Relaxed crystal structures

BiMg2O2(PO4) (Cmcm), relaxed in r2SCAN:
{"group": "Cmcm", "cell": {"a": 7.789, "b": 11.927, "c": 5.278}, "sites": [["Bi", "4c", 0, 0.0973, 0.25], ["Mg", "8g", 0.1954, 0.4038, 0.25], ["P", "4c", 0, 0.6979, 0.25], ["O", "8e", 0.1718, 0, 0], ["O", "8f", 0, 0.3764, 0.5077], ["O", "8g", 0.1623, 0.769, 0.25]]}

LiMg2IO6 (R3), relaxed in r2SCAN:
{"group": "R3", "cell": {"a": 5.129, "c": 14.029}, "sites": [["Li", "3a", 0, 0, 0], ["Mg", "3a", 0, 0, 0.223], ["Mg", "3a", 0, 0, 0.7365], ["I", "3a", 0, 0, 0.5356], ["O", "9b", 0.0357, 0.3473, 0.132], ["O", "9b", 0.049, 0.6716, 0.2863]]}

LuMg2SbO6 (R3), relaxed in r2SCAN:
{"group": "R3", "cell": {"a": 5.281, "c": 14.27}, "sites": [["Mg", "3a", 0, 0, 0], ["Mg", "3a", 0, 0, 0.4938], ["Lu", "3a", 0, 0, 0.211], ["Sb", "3a", 0, 0, 0.7], ["O", "9b", 0.0254, 0.3421, 0.7666], ["O", "9b", 0.0368, 0.6493, 0.2736]]}
